Relaxed structures from a DFT study of cyclo[C(CCH3)CCHCHCH] adsorbed on Ni/Si-terminated NiSi(111)

They can include metastable forms and reference structures, such as a clean host or a free molecule. Learned potentials proposed many of the starting structures, and made any amorphous part.

A slab (C7H6Ni42Si48), relaxed in rev-vdW-DF2 with the first 51 atoms held:
103
Lattice="12.2077 0 0 -3.6401 9.4845 0 0 0 25" pbc="T T F"
Si 10.925 0.632 6
Si 5.643 3.794 6
Si 0.36 6.955 6
Ni 10.224 2.833 6.214
Ni 4.942 5.995 6.214
Ni -0.341 9.156 6.214
Si 5.426 0.475 6.349
Si 0.144 3.637 6.349
Si 7.069 6.798 6.349
Si 1.746 1.488 6.425
Si 8.671 4.65 6.425
Si 3.389 7.811 6.425
Ni 3.874 2.291 6.56
Ni -1.409 5.453 6.56
Ni 5.516 8.614 6.56
Si 8.455 1.331 6.774
Si 3.172 4.492 6.774
Si -2.11 7.654 6.774
Ni 6.365 2.25 7.511
Ni 1.083 5.412 7.511
Ni 8.008 8.573 7.511
Ni -0.119 1.743 7.78
Ni 6.806 4.905 7.78
Ni 1.523 8.066 7.78
Si 9.998 2.662 8.517
Si 4.716 5.824 8.517
Si -0.567 8.985 8.517
Ni 2.372 1.702 8.731
Ni 9.297 4.863 8.731
Ni 4.015 8.025 8.731
Si 6.102 0.357 8.942
Si 4.499 2.505 8.866
Si 0.82 3.518 8.942
Si -0.783 5.667 8.866
Si 7.745 6.68 8.942
Si 6.142 8.828 8.866
Ni 8.229 1.16 9.077
Ni 2.947 4.321 9.077
Ni -2.336 7.483 9.077
Si 0.603 0.2 9.291
Si 7.528 3.361 9.291
Si 2.246 6.522 9.291
Ni 10.721 1.119 10.028
Ni 5.438 4.28 10.028
Ni 0.156 7.441 10.028
Ni 4.236 0.612 10.296
Ni -1.046 3.773 10.296
Ni 5.879 6.934 10.296
Si 2.147 1.531 11.033
Si 9.072 4.692 11.033
Si 3.789 7.854 11.033
Ni 6.728 0.549 11.223
Ni 1.441 3.72 11.201
Ni 8.367 6.889 11.217
Si 8.861 1.364 11.41
Si 3.569 4.515 11.416
Si -1.701 7.678 11.412
Si 5.17 2.359 11.487
Si -0.103 5.53 11.481
Si 6.812 8.709 11.459
Ni 0.381 0.01 11.576
Ni 7.307 3.17 11.574
Ni 2.041 6.337 11.601
Si -0.319 2.232 11.791
Si 6.614 5.39 11.806
Si 1.31 8.558 11.798
Ni 9.76 3.155 12.561
Ni 4.468 6.294 12.584
Ni -0.806 9.473 12.558
Ni -1.994 5.794 12.841
Ni 4.906 8.975 12.837
Ni 3.283 2.622 12.859
Si 6.53 0.312 13.627
Si 1.255 3.45 13.579
Si 8.193 6.661 13.583
Ni 5.725 2.541 13.729
Ni 0.471 5.729 13.69
Ni 7.359 8.882 13.681
Si 0.924 0.09 13.943
Si 9.484 1.258 14.021
Ni -0.522 1.889 13.979
Si 7.856 3.229 13.959
Si 4.26 4.351 13.999
Ni 6.455 5.058 14.043
Si -1.083 7.574 14.039
Ni 1.109 8.245 13.997
Si 2.609 6.526 14.05
Si -1.063 4.116 14.226
Si 5.803 7.317 14.183
Si 4.17 0.957 14.267
C 3.406 5.37 15.444
C 5.769 6.453 15.813
H 1.538 4.309 16.153
C 4.57 5.844 16.284
C 2.502 4.747 16.405
H 7.757 7.147 16.361
C 6.862 6.709 16.825
H 7.158 5.779 17.337
C 4.296 5.48 17.609
H 6.515 7.421 17.595
C 3.038 4.832 17.675
H 4.957 5.659 18.455
H 2.572 4.449 18.582

A slab (C7H6Ni42Si48), relaxed in rev-vdW-DF2 with the first 51 atoms held:
103
Lattice="12.2077 0 0 -3.6401 9.4845 0 0 0 25" pbc="T T F"
Si 10.925 0.632 6
Si 5.643 3.794 6
Si 0.36 6.955 6
Ni 10.224 2.833 6.214
Ni 4.942 5.995 6.214
Ni -0.341 9.156 6.214
Si 5.426 0.475 6.349
Si 0.144 3.637 6.349
Si 7.069 6.798 6.349
Si 1.746 1.488 6.425
Si 8.671 4.65 6.425
Si 3.389 7.811 6.425
Ni 3.874 2.291 6.56
Ni -1.409 5.453 6.56
Ni 5.516 8.614 6.56
Si 8.455 1.331 6.774
Si 3.172 4.492 6.774
Si -2.11 7.654 6.774
Ni 6.365 2.25 7.511
Ni 1.083 5.412 7.511
Ni 8.008 8.573 7.511
Ni -0.119 1.743 7.78
Ni 6.806 4.905 7.78
Ni 1.523 8.066 7.78
Si 9.998 2.662 8.517
Si 4.716 5.824 8.517
Si -0.567 8.985 8.517
Ni 2.372 1.702 8.731
Ni 9.297 4.863 8.731
Ni 4.015 8.025 8.731
Si 6.102 0.357 8.942
Si 4.499 2.505 8.866
Si 0.82 3.518 8.942
Si -0.783 5.667 8.866
Si 7.745 6.68 8.942
Si 6.142 8.828 8.866
Ni 8.229 1.16 9.077
Ni 2.947 4.321 9.077
Ni -2.336 7.483 9.077
Si 0.603 0.2 9.291
Si 7.528 3.361 9.291
Si 2.246 6.522 9.291
Ni 10.721 1.119 10.028
Ni 5.438 4.28 10.028
Ni 0.156 7.441 10.028
Ni 4.236 0.612 10.296
Ni -1.046 3.773 10.296
Ni 5.879 6.934 10.296
Si 2.147 1.531 11.033
Si 9.072 4.692 11.033
Si 3.789 7.854 11.033
Ni 6.721 0.567 11.232
Ni 1.449 3.703 11.236
Ni 8.316 6.895 11.347
Si 8.858 1.345 11.412
Si 3.591 4.493 11.427
Si -1.746 7.669 11.368
Si 6.803 8.715 11.434
Si 5.166 2.371 11.496
Si -0.102 5.52 11.454
Ni 0.395 0.012 11.58
Ni 7.3 3.158 11.6
Ni 2.04 6.31 11.56
Si -0.337 2.234 11.793
Si 6.594 5.356 11.801
Si 1.364 8.543 11.786
Ni 9.752 3.123 12.543
Ni -0.761 9.463 12.5
Ni 4.494 6.292 12.551
Ni -2.007 5.728 12.808
Ni 4.908 8.957 12.825
Ni 3.27 2.621 12.88
Si 6.532 0.299 13.624
Si 1.241 3.443 13.633
Ni 7.384 8.951 13.593
Ni 0.457 5.659 13.686
Ni 5.683 2.488 13.761
Si -0.967 7.493 13.755
Si 0.976 0.277 13.895
Ni -0.557 1.936 13.991
Si 7.836 3.177 13.973
Ni 6.447 4.99 14.02
Si 2.591 6.328 13.954
Si 6.016 7.234 14.012
Ni 1.195 8.163 14
Si 9.477 1.236 14.051
Si 4.229 4.4 14.055
Si 8.378 6.421 14.121
Si 4.104 0.905 14.269
Si -1.133 4.122 14.252
C -2.065 8.413 15.093
C 9.137 7.445 15.713
C 0.27 9.305 15.803
C -0.884 8.505 15.996
H 8.232 7.949 16.106
H 5.829 0.456 16.599
C -2.292 6.848 16.826
C 1.307 9.361 16.908
C -1.096 7.482 17.008
H 1.656 8.356 17.196
H 9.542 6.037 17.454
H 4.532 0.363 17.808
H -0.374 7.24 17.788

A slab (C7H6Ni42Si48), relaxed in rev-vdW-DF2 with the first 51 atoms held:
103
Lattice="12.2077 0 0 -3.6401 9.4845 0 0 0 25" pbc="T T F"
Si 10.925 0.632 6
Si 5.643 3.794 6
Si 0.36 6.955 6
Ni 10.224 2.833 6.214
Ni 4.942 5.995 6.214
Ni -0.341 9.156 6.214
Si 5.426 0.475 6.349
Si 0.144 3.637 6.349
Si 7.069 6.798 6.349
Si 1.746 1.488 6.425
Si 8.671 4.65 6.425
Si 3.389 7.811 6.425
Ni 3.874 2.291 6.56
Ni -1.409 5.453 6.56
Ni 5.516 8.614 6.56
Si 8.455 1.331 6.774
Si 3.172 4.492 6.774
Si -2.11 7.654 6.774
Ni 6.365 2.25 7.511
Ni 1.083 5.412 7.511
Ni 8.008 8.573 7.511
Ni -0.119 1.743 7.78
Ni 6.806 4.905 7.78
Ni 1.523 8.066 7.78
Si 9.998 2.662 8.517
Si 4.716 5.824 8.517
Si -0.567 8.985 8.517
Ni 2.372 1.702 8.731
Ni 9.297 4.863 8.731
Ni 4.015 8.025 8.731
Si 6.102 0.357 8.942
Si 4.499 2.505 8.866
Si 0.82 3.518 8.942
Si -0.783 5.667 8.866
Si 7.745 6.68 8.942
Si 6.142 8.828 8.866
Ni 8.229 1.16 9.077
Ni 2.947 4.321 9.077
Ni -2.336 7.483 9.077
Si 0.603 0.2 9.291
Si 7.528 3.361 9.291
Si 2.246 6.522 9.291
Ni 10.721 1.119 10.028
Ni 5.438 4.28 10.028
Ni 0.156 7.441 10.028
Ni 4.236 0.612 10.296
Ni -1.046 3.773 10.296
Ni 5.879 6.934 10.296
Si 2.147 1.531 11.033
Si 9.072 4.692 11.033
Si 3.789 7.854 11.033
Ni 6.725 0.566 11.217
Ni 1.445 3.711 11.223
Ni 8.366 6.881 11.201
Si 8.865 1.356 11.412
Si 3.579 4.526 11.41
Si -1.713 7.677 11.416
Si 5.17 2.386 11.459
Si -0.113 5.521 11.487
Si 6.822 8.692 11.481
Ni 0.398 0.014 11.601
Ni 7.306 3.172 11.577
Ni 2.024 6.332 11.574
Si -0.333 2.235 11.798
Si 6.606 5.393 11.792
Si 1.332 8.552 11.806
Ni 9.759 3.15 12.558
Ni 4.478 6.316 12.561
Ni -0.815 9.455 12.584
Ni 3.263 2.652 12.837
Ni 4.931 8.955 12.841
Ni -1.999 5.783 12.859
Si 6.55 0.338 13.583
Si 1.247 3.473 13.627
Si 8.18 6.611 13.58
Ni 5.716 2.559 13.681
Ni 0.442 5.703 13.729
Ni 7.396 8.89 13.69
Si 7.849 3.251 13.943
Si 9.482 1.251 14.039
Ni -0.534 1.922 13.997
Si 4.202 4.419 14.021
Ni 6.403 5.051 13.979
Si 2.573 6.39 13.959
Si -1.023 7.512 13.999
Ni 1.172 8.219 14.042
Si 0.967 0.203 14.05
Si 4.16 0.994 14.184
Si 5.862 7.277 14.226
Si -1.113 4.119 14.267
C -1.877 8.532 15.444
C 4.128 0.13 15.813
H 8.463 7.472 16.153
C -0.712 9.005 16.284
H 6.115 0.823 16.361
C -2.781 7.91 16.406
C 5.22 0.385 16.825
H 1.877 8.939 17.336
H 4.873 1.096 17.595
C -0.986 8.642 17.609
C -2.245 7.995 17.676
H -0.325 8.822 18.455
H -2.711 7.613 18.583

A slab (C7H6Ni42Si48), relaxed in rev-vdW-DF2 with the first 51 atoms held:
103
Lattice="12.2077 0 0 -3.6401 9.4845 0 0 0 25" pbc="T T F"
Si 10.925 0.632 6
Si 5.643 3.794 6
Si 0.36 6.955 6
Ni 10.224 2.833 6.214
Ni 4.942 5.995 6.214
Ni -0.341 9.156 6.214
Si 5.426 0.475 6.349
Si 0.144 3.637 6.349
Si 7.069 6.798 6.349
Si 1.746 1.488 6.425
Si 8.671 4.65 6.425
Si 3.389 7.811 6.425
Ni 3.874 2.291 6.56
Ni -1.409 5.453 6.56
Ni 5.516 8.614 6.56
Si 8.455 1.331 6.774
Si 3.172 4.492 6.774
Si -2.11 7.654 6.774
Ni 6.365 2.25 7.511
Ni 1.083 5.412 7.511
Ni 8.008 8.573 7.511
Ni -0.119 1.743 7.78
Ni 6.806 4.905 7.78
Ni 1.523 8.066 7.78
Si 9.998 2.662 8.517
Si 4.716 5.824 8.517
Si -0.567 8.985 8.517
Ni 2.372 1.702 8.731
Ni 9.297 4.863 8.731
Ni 4.015 8.025 8.731
Si 6.102 0.357 8.942
Si 4.499 2.505 8.866
Si 0.82 3.518 8.942
Si -0.783 5.667 8.866
Si 7.745 6.68 8.942
Si 6.142 8.828 8.866
Ni 8.229 1.16 9.077
Ni 2.947 4.321 9.077
Ni -2.336 7.483 9.077
Si 0.603 0.2 9.291
Si 7.528 3.361 9.291
Si 2.246 6.522 9.291
Ni 10.721 1.119 10.028
Ni 5.438 4.28 10.028
Ni 0.156 7.441 10.028
Ni 4.236 0.612 10.296
Ni -1.046 3.773 10.296
Ni 5.879 6.934 10.296
Si 2.147 1.531 11.033
Si 9.072 4.692 11.033
Si 3.789 7.854 11.033
Ni 6.727 0.563 11.235
Ni 1.437 3.721 11.227
Ni 8.326 6.871 11.321
Si 8.857 1.363 11.395
Si 3.578 4.511 11.395
Si -1.715 7.671 11.405
Si 6.804 8.719 11.439
Si 5.196 2.365 11.487
Si -0.109 5.545 11.45
Ni 0.386 0.004 11.576
Ni 7.32 3.191 11.602
Ni 2.027 6.327 11.568
Si -0.317 2.224 11.78
Si 1.323 8.546 11.792
Si 6.568 5.38 11.851
Ni 9.734 3.134 12.551
Ni 4.451 6.311 12.573
Ni -0.79 9.454 12.553
Ni 3.305 2.58 12.82
Ni -2.009 5.781 12.796
Ni 4.904 8.975 12.809
Si 6.536 0.294 13.624
Si 1.299 3.424 13.623
Ni 5.731 2.538 13.747
Ni 0.426 5.692 13.682
Ni 7.394 8.849 13.666
Si 0.952 0.061 13.937
Si 2.539 6.385 13.918
Si 8.307 6.71 13.855
Si 9.511 1.199 14.014
Ni -0.503 1.849 13.97
Si 4.079 4.372 13.995
Si -1.077 7.547 14.011
Ni 1.121 8.196 13.987
Si -1.038 4.059 14.093
Ni 6.191 5.109 14.058
Si 7.893 3.076 14.156
Si 5.761 7.411 14.184
Si 4.196 0.919 14.268
C 7.847 5.487 15.218
C 8.501 4.221 15.683
H 9.609 4.17 15.713
C 5.64 6.553 15.826
C 6.714 5.684 16.12
H 3.633 7.22 16.33
C 4.465 6.641 16.756
C 7.838 3.867 16.945
H 4.08 5.649 17.046
C 6.799 4.706 17.193
H 8.135 3.012 17.552
H 4.778 7.16 17.68
H 6.099 4.636 18.024

A slab (C7H6Ni42Si48), relaxed in rev-vdW-DF2 with the first 51 atoms held:
103
Lattice="12.2077 0 0 -3.6401 9.4845 0 0 0 25" pbc="T T F"
Si 10.925 0.632 6
Si 5.643 3.794 6
Si 0.36 6.955 6
Ni 10.224 2.833 6.214
Ni 4.942 5.995 6.214
Ni -0.341 9.156 6.214
Si 5.426 0.475 6.349
Si 0.144 3.637 6.349
Si 7.069 6.798 6.349
Si 1.746 1.488 6.425
Si 8.671 4.65 6.425
Si 3.389 7.811 6.425
Ni 3.874 2.291 6.56
Ni -1.409 5.453 6.56
Ni 5.516 8.614 6.56
Si 8.455 1.331 6.774
Si 3.172 4.492 6.774
Si -2.11 7.654 6.774
Ni 6.365 2.25 7.511
Ni 1.083 5.412 7.511
Ni 8.008 8.573 7.511
Ni -0.119 1.743 7.78
Ni 6.806 4.905 7.78
Ni 1.523 8.066 7.78
Si 9.998 2.662 8.517
Si 4.716 5.824 8.517
Si -0.567 8.985 8.517
Ni 2.372 1.702 8.731
Ni 9.297 4.863 8.731
Ni 4.015 8.025 8.731
Si 6.102 0.357 8.942
Si 4.499 2.505 8.866
Si 0.82 3.518 8.942
Si -0.783 5.667 8.866
Si 7.745 6.68 8.942
Si 6.142 8.828 8.866
Ni 8.229 1.16 9.077
Ni 2.947 4.321 9.077
Ni -2.336 7.483 9.077
Si 0.603 0.2 9.291
Si 7.528 3.361 9.291
Si 2.246 6.522 9.291
Ni 10.721 1.119 10.028
Ni 5.438 4.28 10.028
Ni 0.156 7.441 10.028
Ni 4.236 0.612 10.296
Ni -1.046 3.773 10.296
Ni 5.879 6.934 10.296
Si 2.147 1.531 11.033
Si 9.072 4.692 11.033
Si 3.789 7.854 11.033
Ni 6.73 0.557 11.195
Ni 1.441 3.728 11.212
Ni 8.369 6.872 11.226
Si 8.857 1.357 11.424
Si 3.581 4.518 11.411
Si -1.702 7.682 11.411
Si 5.182 2.37 11.479
Si -0.112 5.546 11.461
Si 6.809 8.684 11.49
Ni 7.32 3.182 11.598
Ni 2.023 6.335 11.574
Ni -3.257 9.477 11.555
Si -0.311 2.223 11.826
Si 6.593 5.394 11.8
Si 1.322 8.554 11.787
Ni 9.73 3.131 12.596
Ni 4.474 6.314 12.558
Ni -0.808 9.477 12.552
Ni 3.285 2.632 12.835
Ni -2.02 5.815 12.837
Ni 4.929 8.953 12.868
Si 6.529 0.294 13.559
Si 1.265 3.498 13.578
Si 8.175 6.63 13.633
Ni 5.754 2.564 13.684
Ni 0.436 5.725 13.681
Ni 7.371 8.865 13.726
Si 0.93 0.099 13.931
Si 2.566 6.425 13.938
Si 4.201 4.41 14.025
Ni 6.396 5.073 13.994
Si -1.088 7.587 14.026
Ni 1.114 8.217 13.974
Si 9.55 1.196 14.067
Ni -0.469 1.92 14.064
Si 7.888 3.329 14.1
Si 4.212 0.954 14.216
Si -1.129 4.173 14.177
Si 5.821 7.274 14.261
C 8.648 2.166 15.539
C -1.153 3.175 15.712
H 6.772 1.074 15.89
C 9.811 2.641 16.301
C 7.631 1.478 16.439
H 0.787 3.732 16.704
C -0.218 3.323 16.799
H 8.107 0.647 16.984
H 7.228 2.189 17.179
C 10.034 2.508 17.674
C -0.846 2.926 17.972
H 9.326 2.119 18.402
H -0.402 2.938 18.966
